Relaxed structures: amorphous Al0.9B0.1O0.33N0.78 on GaN

The learned potential PET-MAD made the insulator by melting and quenching. DFT then relaxed each cell, the stacks only partly.

A cell of the glass alone (Al57B6N49O21), relaxed in r2SCAN:
133
Lattice="11.3685 -0.0489 -0.1108 -0.0489 11.7115 -0.3486 -0.1108 -0.3486 11.2701" pbc="T T T"
N 6.782 6.111 -0.246
O 11.077 10.841 -0.123
N 8.032 3.33 -0.04
Al 9.688 4.153 0.18
Al 5.187 6.813 0.332
N 3.739 0.465 0.374
O 9.187 0.856 0.644
N 9.245 6.077 0.58
N 0.637 2.074 0.696
N 6.233 1.434 0.823
N 1.802 5.104 0.838
Al 3.398 4.268 1.003
Al 5.266 11.599 1.061
Al 10.995 0.576 1.286
Al 2.256 1.245 1.311
N 7.05 10.722 1.271
O 4.707 5.417 1.447
Al 7.624 6.373 1.402
Al 1.388 6.962 1.403
B 10.335 5.868 1.529
Al 7.101 2.765 1.692
N 10.565 4.351 1.77
O 6.123 7.825 1.776
Al 1.071 3.678 1.952
N 2.916 2.836 2.078
N 11.14 6.792 2.16
O 10.085 11.464 2.319
O 1.293 0.146 2.359
N 2.728 7.662 2.43
N 4.572 10.399 2.372
Al 8.426 0.268 2.457
Al 6.286 9.604 2.516
N 8.312 2.291 3.024
N 5.81 3.242 3.045
Al 5.594 4.997 3
Al 9.851 3.296 3.109
N 7.321 5.879 3.11
Al 2.875 9.266 3.222
Al 0.246 11.231 3.335
Al 4.159 2.463 3.356
O -0.021 2.364 3.459
Al 6.157 7.288 3.583
B 4.257 11.08 3.616
N 1.652 4.942 3.704
Al 0.009 5.782 3.75
Al 2.887 6.408 3.753
N 4.152 0.766 4.097
N 1.253 9.883 4.109
N 4.795 6.17 4.152
O 7.889 -0.031 4.371
Al 7.021 2.759 4.413
N 9.976 4.612 4.446
N 6.606 8.849 4.394
N 9.64 9.522 4.495
Al 8.349 5.477 4.636
N 3.887 10.086 4.68
B 0.036 1.837 4.767
Al 11.251 8.816 4.846
O 0.062 7.082 4.916
Al 9.442 11.273 4.855
N 11.074 0.511 5.056
N 3.53 2.892 5.07
Al 1.908 3.797 5.07
B 3.471 1.391 5.244
Al 8.348 8.612 5.348
O 7.356 4.295 5.431
O 2.826 7.139 5.393
Al 2.3 10.75 5.448
O 0.461 2.863 5.689
Al 5.345 9.552 5.727
Al 4.514 6.655 5.897
N 8.616 6.792 5.874
Al 7.145 0.368 6.016
N 6.57 2.031 6.032
Al 10.481 3.893 6.078
N 2.707 0.748 6.228
Al 10.495 6.76 6.263
Al 3.967 3.756 6.641
O 2.353 4.564 6.606
Al 2.816 8.225 6.755
N 10.922 8.47 6.774
N 6.202 10.833 6.791
N 8.812 0.045 6.925
N 4.649 8.259 6.913
O 1.981 9.771 6.869
Al 7.403 3.343 6.973
O 4.76 5.327 7.02
N 11.069 5.267 7.191
N 9.301 3.113 7.369
N 8.489 8.878 7.404
Al 1.485 5.61 7.699
Al 8.033 7.031 7.657
B 9.949 8.968 7.703
Al 7.869 10.562 7.703
Al 9.686 1.346 7.766
Al 2.805 1.158 7.978
N 1.889 7.346 8.035
N 4.099 2.699 8.118
Al 0.893 9.045 8.108
O 6.422 7.02 8.348
Al 5.393 11.39 8.382
Al 9.971 4.54 8.529
N 6.322 3.848 8.604
B 5.454 2.595 8.685
Al 5.39 5.616 8.691
O 3.664 -0.188 8.773
Al 5.176 8.255 8.77
N 8.628 5.712 8.922
N 10.576 9.498 8.912
N 1.62 1.971 9.069
O 2.009 4.878 9.265
O 10.311 0.923 9.358
N 5.901 1.415 9.417
Al 2.799 3.279 9.366
N 7.919 11.099 9.504
N 5.308 9.89 9.682
Al 2.437 7.508 9.795
N 2.017 9.372 9.808
N 4.278 6.887 9.919
Al 3.387 10.558 9.938
Al 9.785 11.007 9.87
N 10.801 3.875 10.045
Al 7.305 4.303 10.09
Al 0.229 2.102 10.184
Al 8.331 6.705 10.432
Al 0.812 5.186 10.582
O 7.957 8.352 10.573
Al 0.335 9.066 10.576
Al 7.081 9.838 10.675
Al 7.573 1.062 10.778
O 3.905 3.127 10.796
N 0.882 7.131 10.869
Al 4.73 1.509 10.96

A cell of the glass alone (Al57B6N49O21), relaxed in r2SCAN:
133
Lattice="11.6608 -0.2542 -0.1481 -0.2542 11.453 0.2353 -0.1481 0.2353 11.2625" pbc="T T T"
Al 7.787 1.66 0.099
Al 10.644 6.633 0.092
B 3.289 1.337 0.179
O 3.838 2.637 0.298
O 6.829 5.058 0.307
N 9.093 0.247 0.458
Al 8.775 4.662 0.531
Al 5.393 11.156 0.491
B 1.43 8.206 0.625
O 11.418 2.077 0.795
N 4.02 0.385 0.952
O 10.622 5.101 1.025
Al 11.236 9.55 1.029
Al 3.448 4.216 1.054
N 10.126 8.113 1.093
N 1.507 9.625 1.051
O 4.849 7.751 1.245
N 2.101 7.177 1.35
Al 0.108 4.049 1.361
Al 10.405 0.877 1.643
O 6.822 1.912 1.706
Al 5.043 2.131 1.717
O 7.611 7.576 1.673
N 6.275 10.407 1.998
N 1.854 4.286 2.079
Al 6.554 4.865 2.088
Al 6.242 8.521 2.119
Al 2.599 10.774 2.209
N 4.848 4.066 2.263
N 8.268 4.108 2.289
Al 8.069 10.918 2.314
Al 3.527 7.926 2.414
N 11.235 10.836 2.352
Al 9.119 7.796 2.575
Al 1.907 6.031 2.796
Al 7.954 2.388 2.974
O 10.982 3.424 2.987
O 3.676 9.616 3.039
N 9.126 0.954 3.065
N 2.076 0.391 3.26
B 0.691 0.189 3.374
O 4.581 1.527 3.355
Al 9.644 4.601 3.365
N 8.905 9.458 3.385
N 9.621 6.433 3.635
N 3.421 6.655 3.71
Al 5.282 10.239 3.668
Al 0.928 3.96 3.841
Al 4.474 5.095 3.782
O 6.147 5.769 3.758
Al 10.623 9.875 3.892
N 6.138 8.678 3.99
N 0.772 5.741 4.127
Al 2.998 1.631 4.242
Al 11.276 6.751 4.284
N 11.523 -0.026 4.466
N 7.18 2.505 4.615
O -0.043 8.769 4.663
Al 5.663 1.52 4.786
Al 9.684 0.634 4.858
Al 7.834 9.155 4.858
N 1.661 2.747 4.984
Al 6.07 7.151 4.963
O 5.716 11.206 5.108
N 8.864 4.357 5.255
O 3.592 4.694 5.339
B 7.532 3.662 5.351
Al 9.017 6.245 5.438
Al 3.044 6.439 5.634
N 7.771 7.508 5.732
Al 0.579 1.454 5.837
N 4.203 2.013 5.87
N 8.454 10.63 6.019
N 10.49 1.797 6.147
N 10.709 6.587 6.13
Al 2.905 3.364 6.304
O 6.571 4.088 6.281
N 4.793 6.901 6.347
Al 9.957 3.573 6.533
Al 0.195 8.295 6.486
B 0.207 6.089 6.71
N 1.463 6.84 6.664
Al 6.665 10.916 6.81
Al 3.889 0.501 6.993
N 1.854 0.81 7.018
Al 5.646 2.756 7.218
O -0.129 4.771 7.204
N 3.424 10.055 7.348
N 6.126 0.927 7.385
Al 5.815 5.469 7.364
Al 4.61 8.438 7.473
Al 9.594 10.034 7.489
Al 7.661 7.84 7.57
N -0.16 9.682 7.603
N 6.349 9.268 7.711
Al 1.565 10.497 7.687
Al 10.256 1.542 8.004
N 9.192 3.105 8.145
N 2.371 3.65 8.132
N 7.127 6.258 8.248
O 9.095 8.575 8.229
N 5.1 4.09 8.318
O 9.533 -0.017 8.435
Al 2.056 1.769 8.639
O 3.82 1.209 8.668
Al 0.662 4.084 8.685
N 0.139 2.296 8.965
Al 5.494 0.702 9.121
N 4.074 7.986 9.208
Al 3.656 4.415 9.259
Al 3.465 9.689 9.325
B 8.862 3.337 9.406
Al 0.044 9.255 9.494
N 1.714 10.132 9.495
Al 6.234 9.284 9.6
Al 7.191 6.111 10.001
N 4.933 10.456 10.168
Al 9.155 10.905 10.422
O 6.376 7.693 10.527
O 7.865 9.661 10.477
N 10.93 10.339 10.53
N 6.189 1.368 10.58
N 0.732 4.554 10.556
N 1.923 1.403 10.703
Al 0.518 2.625 10.707
N 8.597 3.377 10.71
N 8.844 6.481 10.704
N 0.474 7.784 10.721
N 3.452 5.607 10.78
Al 4.572 7.22 10.764
Al 1.084 11.109 10.84
Al 1.638 6.199 10.919
Al 8.2 8.111 11.307

A cell of the glass alone (Al57B6N49O21), relaxed in r2SCAN:
133
Lattice="11.4771 -0.2208 0.1044 -0.2208 11.8306 -0.0226 0.1044 -0.0226 11.2934" pbc="T T T"
O 8.674 2.204 0.137
Al 5.835 3.95 0.149
Al 8.191 5.781 0.201
N 6.21 0.195 0.295
B 0.287 1.76 0.471
O 4.682 5.221 0.51
O 3.21 7.239 0.525
N 2.787 3.064 0.606
N 0.029 3.189 0.734
O 7.468 7.266 0.902
Al 1.586 6.675 1.111
Al 2.514 1.284 1.348
Al 9.681 3.177 1.297
N 9.533 5.052 1.258
O 9.916 9.025 1.449
Al 10.929 10.657 1.445
Al 8.165 8.872 1.481
N 0.712 0.792 1.565
N 4.206 9.975 1.591
Al 5.662 1.228 1.76
Al 3.958 4.198 1.812
N 5.541 3.119 1.867
Al 3.691 8.231 1.97
O 9.54 11.616 2.226
N 0.703 5.459 2.327
O 3.912 0.801 2.351
Al 0.528 3.612 2.611
N 1.889 7.85 2.556
B 10.506 8.598 2.644
N 7.301 9.896 2.611
Al 10.39 5.744 2.831
N 0.115 9.739 2.859
Al 10.943 0.888 3.03
O 6.942 1.157 3.014
N 10.226 2.562 2.973
Al 3.521 10.989 3.023
Al 7.883 11.539 3.046
B 1.452 9.103 3.079
Al 5.628 9.663 3.094
N 10.005 7.49 3.308
N 3.549 5.197 3.46
N 4.777 8.07 3.515
Al 6.256 2.883 3.615
Al 1.826 6.167 3.602
N 1.682 2.806 3.831
N 2.249 9.956 3.946
N 7.573 4.051 3.997
Al 9.211 3.182 4.338
N 9.793 4.99 4.439
B 8.317 5.157 4.396
N 4.775 10.869 4.381
Al 4.613 6.521 4.532
Al 3.072 3.708 4.602
Al 0.534 10.587 4.564
N 11.438 0.237 4.681
O 8.322 11.506 4.742
N 4.849 2.593 4.896
O 7.914 6.398 4.989
Al 9.36 7.524 5
Al 3.813 9.181 5.048
Al 1.307 1.605 5.182
N 1.064 5.963 5.155
Al 4.524 0.663 5.449
Al 9.844 0.629 5.609
O 5.67 5.535 5.732
N 9.169 2.249 5.836
N 3.62 7.384 5.85
N 2.683 0.532 5.929
Al 10.925 5.444 5.896
O 8.635 8.871 5.879
Al 4.99 3.956 6.178
N 0.525 9.819 6.245
Al 8.072 10.485 6.167
Al 2.36 6.09 6.328
N 3.185 4.376 6.439
Al 7.189 5.902 6.554
N 10.264 7.033 6.558
Al 2.085 10.719 6.828
O 0.916 2.202 6.868
N 3.65 9.81 6.944
N 9.438 11.444 7.082
O 5.184 0.482 7.152
O 10.759 4.257 7.163
Al 0.172 8.202 7.221
O 6.753 10.25 7.213
Al 9.225 3.31 7.274
Al 9.061 8.108 7.503
N 7.903 4.548 7.625
Al 3.309 8.115 7.552
Al 10.97 10.561 7.633
Al 2.181 1.23 7.654
Al 5.159 10.614 7.716
O 5.397 3.549 7.82
N 1.66 7.187 7.842
O 7.621 7.101 7.853
Al 0.097 3.248 8.042
Al 8.773 0.75 8.254
Al 3.193 3.92 8.279
N 1.16 11.483 8.303
Al 5.305 1.784 8.356
N 10.279 9.061 8.535
N 7.213 1.677 8.698
N 3.419 2.094 8.675
N 9.937 2.26 8.661
Al 6.868 3.585 8.882
N 1.408 4.08 9.028
Al 8.22 5.773 8.978
O 4.059 8.062 9.148
Al 1.75 5.939 9.194
O 3.553 5.463 9.333
B 5.139 8.726 9.719
N 5.33 10.184 9.663
N 8.708 11.613 9.919
N 9.454 6.34 10.115
Al 9.661 9.883 10.095
Al 1.126 11.669 10.141
Al 9.998 1.382 10.265
N 5.529 2.551 10.322
N 7.193 4.775 10.348
N 0.309 1.332 10.433
Al 3.738 2.011 10.481
N 5.865 7.755 10.496
Al 7.052 10.754 10.473
Al 7.154 1.529 10.583
Al 4.427 6.496 10.581
Al 1.432 3.89 10.918
N 1.022 5.915 10.888
N 7.969 9.209 10.908
N 3.104 0.257 11.037
O 11.289 10.311 10.987
Al 10.712 5.624 11.089
B 7.104 8.044 11.063
Al 4.437 10.983 11.289

A cell of the glass alone (Al57B6N49O21), relaxed in r2SCAN:
133
Lattice="11.594 -0.4802 -0.04 -0.4802 11.3826 -0.0892 -0.04 -0.0892 11.6704" pbc="T T T"
N 6.774 7.621 0.24
N 1.106 3.616 0.388
O 7.714 4.485 0.394
N 6.898 1.474 0.519
Al 3.867 4.733 0.541
O 3.52 8.027 0.511
Al 8.586 7.995 0.457
N 10.072 -0.326 0.871
O 5.192 5.775 0.897
N 0.635 9.475 1
Al 6.099 -0.094 1.099
O 3.057 1.627 1.095
O 0.66 6.608 1.078
Al 2.672 9.573 1.146
Al 7.829 2.94 1.18
Al 5.148 7.515 1.202
N 9.879 2.819 1.371
Al 1.299 5.046 1.568
Al 10.75 9.826 1.618
Al 1.785 2.747 1.839
Al 10.424 1.123 1.927
N 3.996 10.705 1.854
Al 8.322 10.337 2.045
N 2.987 4.484 2.088
N 9.148 8.663 2.067
Al 0.63 7.966 2.21
O 0.558 1.507 2.363
B 10.391 3.66 2.514
N 6.616 10.78 2.503
Al 3.746 0.863 2.619
N 0.22 4.306 2.811
N 7.553 2.757 3.032
N 5.193 8.132 2.987
O 2.021 8.783 2.974
Al 5.085 9.989 3.205
O 4.682 2.2 3.314
N 9.511 0.197 3.402
Al 7.784 0.938 3.472
N 9.58 4.244 3.528
O 11.059 6.977 3.508
N 10.985 9.874 3.571
Al 3.684 3.693 3.682
B 5.936 7.295 3.752
Al 9.884 8.329 3.751
B 8.382 3.574 3.921
N 2.549 0.301 3.988
Al 1.22 10.043 4.037
B 10.722 -0.244 4.12
Al 1.192 1.523 4.11
N 1.98 3.118 4.051
B 0.996 4.207 4.08
Al 6.167 2.848 4.443
Al 10.748 5.347 4.498
N 6.512 6.43 4.534
O 6.758 1.134 4.874
N 4.428 10.465 4.936
N 11.351 0.63 5.024
N 4.824 4.061 5.124
N 0.792 5.176 5.09
N 7.804 3.667 5.279
O 9.198 8.195 5.365
Al 3.627 8.882 5.392
Al 3.404 0.106 5.611
Al 7.756 5.547 5.557
N 1.9 9.449 5.712
Al 6.27 -0.093 5.976
N 9.628 5.488 6.036
Al 5.175 5.846 5.98
Al 1.867 5.306 6.545
N 4.588 7.859 6.479
B 1.13 8.582 6.614
Al 8.375 9.137 6.637
Al 10.796 0.731 6.686
Al 9.083 3.668 6.655
N 6.754 9.957 6.68
Al 3.979 3.585 6.795
N 3.635 1.417 6.892
Al 9.878 7.051 6.99
N 3.675 5.441 7.085
N 6.696 5.582 7.066
N 1.604 7.22 7.126
O 9.819 2.108 7.207
O 2.018 3.601 7.189
N 9.303 10.649 7.248
N -0.114 8.947 7.303
O 6.546 0.93 7.46
Al 5.373 9.126 7.602
Al 3.397 7.126 7.689
N 0.64 0.904 7.843
Al 2.1 1.974 7.828
Al 8.036 -0.136 7.88
N 8.426 7.78 7.92
Al 10.992 10.117 7.971
Al 4.985 1.389 8.192
O 4.299 10.381 8.219
N 5.117 3.271 8.337
Al 6.733 4.25 8.378
Al 6.838 6.815 8.403
N 8.585 3.76 8.583
Al 0.494 7.625 8.559
N 10.43 6.453 8.73
Al 9.291 2.005 9.038
O 6.107 8.319 8.994
Al 9.919 4.824 9.23
O 3.559 7.918 9.238
N 8.262 0.509 9.556
Al 9.32 7.804 9.564
Al 0.535 1.187 9.707
Al 4.544 4.5 9.671
N 6.205 5.492 9.71
N 2.126 2.249 9.77
N -0.431 10.708 9.921
O 4.752 0.908 9.995
Al 4.013 10.339 9.961
N 10.599 1.533 10.257
N 1.008 7.81 10.304
Al 1.559 4.041 10.388
N 11.263 4.396 10.359
N 2.965 5.33 10.546
Al 6.742 0.64 10.572
Al 2.781 7.214 10.611
Al 6.666 8.888 10.589
N 8.52 9.12 10.611
Al 9.821 -0.485 10.676
Al 0.788 9.615 10.825
Al 3.532 1.888 11.012
O 2.519 10.192 10.953
N 5.583 10.305 10.99
Al -0.217 6.648 11.11
O 4.476 3.374 11.166
O 9.706 6.85 11.223
Al 10.903 2.889 11.481
Al 6.631 5.637 11.513

A cell of the glass alone (Al57B6N49O21), relaxed in r2SCAN:
133
Lattice="11.3093 -0.1622 0.0262 -0.1622 11.7405 0.0476 0.0262 0.0476 11.5242" pbc="T T T"
N 10.598 0.823 0.136
N 5.17 9.979 0.145
N 7.492 8.179 0.409
N 3.625 0.651 0.461
O 1.634 3.478 0.475
O 4.166 5.722 0.472
Al 5.425 0.173 0.581
N 9.978 4.04 0.608
N 7.821 11.373 0.74
N 6.737 3.333 0.835
N 2.378 9.249 1.036
Al 9.6 10.953 0.992
Al 2.62 2.05 1.063
N 10.233 9.264 1.341
Al 8.3 4.302 1.463
Al 0.246 4.205 1.582
Al 0.61 8.583 1.567
Al 4.277 9.235 1.628
Al 2.509 11.131 1.571
Al 11.089 1.091 1.906
B 6.865 2.465 1.92
Al 5.078 5.857 1.923
Al 6.98 7.6 2.046
N 1.535 0.742 2.103
N 6.971 5.72 2.06
N 6.146 1.111 2.169
Al 8.029 0.679 2.287
N 5.105 7.796 2.51
N 9.75 0.049 2.724
N 3.459 2.522 2.711
N 8.132 2.538 2.719
N 3.947 10.757 2.713
N 0.004 2.826 2.796
O 1.203 5.285 2.904
B 3.865 3.774 3.023
N 9.574 5.063 3.061
Al 9.723 8.669 3.103
Al 4.624 0.849 3.194
N 0.106 7.94 3.264
Al 1.63 2.107 3.396
N 4.082 5.031 3.354
Al 9.669 3.252 3.53
N 8.142 7.792 3.528
Al 8.043 5.877 3.572
Al 11.065 5.95 3.596
Al 2.474 5.503 4.329
Al 4.647 7.72 4.295
Al 3.523 10.518 4.493
Al 9.779 11.432 4.528
O 9.699 9.645 4.643
Al 1.161 8.555 4.68
O 1.749 10.285 4.706
N 2.7 7.353 4.758
N 4.143 0.491 4.922
N 1.552 2.075 5.136
N 7.631 5.412 5.29
O -0.038 5.595 5.277
Al 7.498 7.967 5.282
N 9.803 3.175 5.397
Al 1.697 0.24 5.543
N 5.847 7.151 5.614
N 4.086 9.127 5.579
N 8.816 0.519 5.732
Al 0.392 3.596 5.724
O 6.961 9.618 5.671
O 11.117 11.519 5.701
O 6.489 2.343 5.924
Al 8.275 2.211 5.953
N 2.258 4.556 5.954
B 6.484 5.884 5.996
B 3.301 7.923 6.005
O 0.044 8.178 6.099
Al 8.989 4.632 6.225
Al 5.12 1.167 6.31
Al 9.903 9.011 6.318
Al 2.602 2.728 6.496
Al 7.659 10.98 6.557
O 8.68 7.724 6.697
Al 5.433 9.739 6.654
Al 11.217 6.322 6.822
Al 10.249 0.155 7.031
O 2.356 0.383 7.126
N 5.967 11.521 7.125
N 4.274 2.617 7.262
Al 6.08 3.473 7.31
N 6.017 5.406 7.282
N 3.375 7.241 7.278
O 0.869 3.02 7.436
O 8.112 3.409 7.436
N 9.24 10.286 7.44
Al 2.503 5.543 7.52
N 9.86 5.38 7.65
Al 5.178 7.219 7.745
O 1.088 6.555 8.067
O 1.513 9.467 8.118
Al 8.905 6.767 8.314
N 5.438 9.013 8.371
Al 2.267 10.957 8.424
N 10.813 1.01 8.481
B 0.084 2.478 8.484
Al 2.105 7.947 8.555
Al 5.788 10.955 8.836
Al 4.03 3.328 8.968
Al 9.062 3.999 8.974
Al 6.318 5.28 9.121
Al 8.91 9.817 9.147
N 5.799 3.568 9.284
N 2.93 4.877 9.275
N 3.946 11.069 9.314
O 5.243 6.59 9.511
N 8.024 5.607 9.626
N 9.258 8.033 9.635
N 11.236 3.179 9.663
N 7.428 10.727 9.729
O 2.895 2.347 9.923
O 1.488 11.659 9.941
Al 4.363 9.345 10.021
Al 11.262 0.157 10.059
N 8.463 2.415 10.109
Al 3.244 0.622 10.25
Al 1.661 3.748 10.174
N 3.011 8.039 10.263
O 10.237 10.331 10.293
Al 3.761 6.226 10.415
Al 7.946 0.623 10.538
O 6.17 1.073 10.685
Al 6.7 2.819 10.664
Al 8.074 7.081 10.721
Al 10.07 2.629 11.047
Al 10.469 8.665 10.997
N 0.701 7.968 11.341
B 2.038 8.443 11.325
Al 7.027 9.906 11.451

A cell of the glass alone (Al57B6N49O21), relaxed in r2SCAN:
133
Lattice="11.9598 0.1101 0.1587 0.1101 11.5165 0.1436 0.1587 0.1436 11.3125" pbc="T T T"
N 1.599 5.491 0.111
O 4.93 9.715 0.343
B 1.219 4.232 0.469
N 1.952 10.284 0.529
Al 9.286 0.507 0.612
N 0.298 8.171 0.639
N 9.296 7.707 0.66
N 0.967 2.952 0.773
N 11.298 11.502 0.832
O 10.564 5.074 0.858
N 3.589 1.175 0.997
N 7.002 5.374 1.048
Al 10.982 6.996 1.013
Al 3.641 10.891 1.013
Al 1.757 7.047 1.179
N 9.572 2.337 1.305
Al 6.379 9.932 1.394
O 6.356 2.525 1.545
N 8.136 10.818 1.534
Al 11.463 1.748 1.594
Al 0.383 9.893 1.628
Al 7.902 6.707 1.775
Al 8.776 9.088 1.84
Al 5.032 1.446 1.99
N 7.021 8.353 2.112
Al 8.017 2.482 2.348
Al 6.202 4.352 2.29
O 5.229 11.026 2.292
Al 10.445 5.122 2.669
O 2.519 6.659 2.705
N 11.534 6.667 2.829
O 4.704 4.823 2.983
N 8.948 6.166 3.289
N 11.595 1.391 3.359
N 0.51 9.897 3.385
Al 8.251 10.948 3.51
N 9.329 9.241 3.622
N 8.249 1.251 3.732
N 7.365 3.732 3.65
Al 4.004 6.209 3.711
Al 1.066 6.542 3.796
Al 10.185 7.494 3.829
N 4.924 1.52 3.864
Al 6.55 8.455 3.903
Al 10.053 1.932 4.067
N 10.395 3.938 4.116
Al 5.155 11.142 4.109
N 4.885 7.735 4.341
Al 0.582 11.49 4.27
Al 3.215 1.888 4.402
N 6.735 10.294 4.419
N 0.878 4.817 4.476
Al 8.649 4.762 4.51
Al 6.599 2.226 4.65
B 11.615 4.164 4.959
B 2.163 4.537 5.03
N 1.631 7.882 4.98
Al 3.359 8.688 4.992
Al 0.161 9.013 4.953
N 3.74 10.475 4.996
N 1.92 0.8 5.091
N 3.184 5.555 5.356
O 7.435 7.839 5.354
N 2.651 3.229 5.467
Al 8.963 8.798 5.458
N 10.622 7.899 5.669
O 9.966 1.481 5.807
B 2.875 11.272 5.823
N 5.792 3.264 6.075
O 6.484 0.718 6.244
Al 4.149 4.141 6.182
Al 5.535 7.662 6.229
N 11.937 10.671 6.161
N 11.572 3.617 6.301
Al 6.951 10.499 6.283
Al 1.183 2.398 6.393
Al 2.313 6.918 6.427
N 8.561 4.493 6.481
Al 6.78 4.712 6.65
N 8.79 10.241 6.605
Al 10.311 11.382 6.64
Al 9.805 3.06 6.679
N 3.666 8.056 6.792
N 5.921 6.177 7.24
O 0.828 6.456 7.211
Al 5.783 1.85 7.317
N 6.024 9.259 7.322
N 2.836 10.988 7.265
Al 11.084 7.298 7.48
Al 0.97 10.97 7.527
O 0.479 1.196 7.572
Al 4.148 9.575 7.599
Al 12.08 4.903 7.656
O 4.194 4.093 7.954
O 9.222 2.204 8.105
N 1.38 3.616 8.093
N 10.635 5.728 8.287
O 4.419 1.491 8.378
Al 9.116 9.887 8.369
Al 8.975 5.311 8.547
N 10.478 11.11 8.629
Al 6.825 8.077 8.665
Al 3.224 0.285 8.764
O 6.539 2.497 8.819
Al 4.889 6.061 8.792
N 10.525 8.641 8.845
Al 2.737 4.323 8.954
Al 0.73 2.245 9.054
B 11.268 9.905 9.073
Al 10.207 1.251 9.25
N 3.087 6.041 9.201
N 8 6.699 9.338
N 0.684 10.049 9.319
O 3.902 10.089 9.345
Al 5.01 3.255 9.369
Al 8.125 2.541 9.472
O 7.969 9.272 9.522
O 5.393 7.655 9.608
O 5.762 4.833 9.831
N 1.968 1.135 9.881
N 11.172 2.509 10.126
N 8.643 4.157 10.063
Al 9.157 7.93 10.113
O 8.745 1.086 10.324
O 3.509 3.389 10.299
B 2.638 6.435 10.442
Al 4.388 8.775 10.468
Al 7.29 5.361 10.591
Al 1.581 9.016 10.676
Al 0.921 11.449 10.774
N 2.938 7.773 11.01
Al 10.135 3.712 11.16
Al 2.63 2.216 11.278
